Relaxed structures from a DFT study of a 3-layer stack of WS2 in AbA BcB CbC stacking; sites lettered from the bottom, anions in capitals

They can include metastable forms, forms that only their symmetry keeps from distorting, and reference structures, such as a clean host or a free molecule. Many lattices were held, and may come from another functional.

A free-standing sheet (6 S and 3 W atoms), relaxed in r2SCAN+rVV10:
9
Lattice="2.7482 -1.5867 0 2.7482 1.5867 0 0 0 30" pbc="T T F"
S 0 0 7.176
W 1.832 0 8.741
S 0 0 10.306
S 1.832 0 13.433
W 3.664 0 14.997
S 1.832 0 16.563
S 3.664 0 19.697
W 1.832 0 21.262
S 3.664 0 22.827

A free-standing sheet (6 S and 3 W atoms), relaxed in rev-vdW-DF2:
9
Lattice="2.7455 -1.5851 0 2.7455 1.5851 0 0 0 30" pbc="T T F"
S 0 0 7.21
W 1.83 0 8.788
S 0 0 10.368
S 1.83 0 13.419
W 3.661 0 14.998
S 1.83 0 16.578
S 3.661 0 19.634
W 1.83 0 21.214
S 3.661 0 22.792

A free-standing sheet (6 S and 3 W atoms), relaxed in optB86b-vdW:
9
Lattice="2.7439 -1.5842 0 2.7439 1.5842 0 0 0 30" pbc="T T F"
S 0 0 7.189
W 1.829 0 8.768
S 0 0 10.349
S 1.829 0 13.417
W 3.659 0 14.997
S 1.829 0 16.578
S 3.659 0 19.654
W 1.829 0 21.235
S 3.659 0 22.813

A free-standing sheet (6 S and 3 W atoms), relaxed in LDA:
9
Lattice="2.7114 -1.5654 0 2.7114 1.5654 0 0 0 30" pbc="T T F"
S 0 0 7.362
W 1.808 0 8.927
S 0 0 10.493
S 1.808 0 13.432
W 3.615 0 14.997
S 1.808 0 16.564
S 3.615 0 19.509
W 1.808 0 21.076
S 3.615 0 22.64
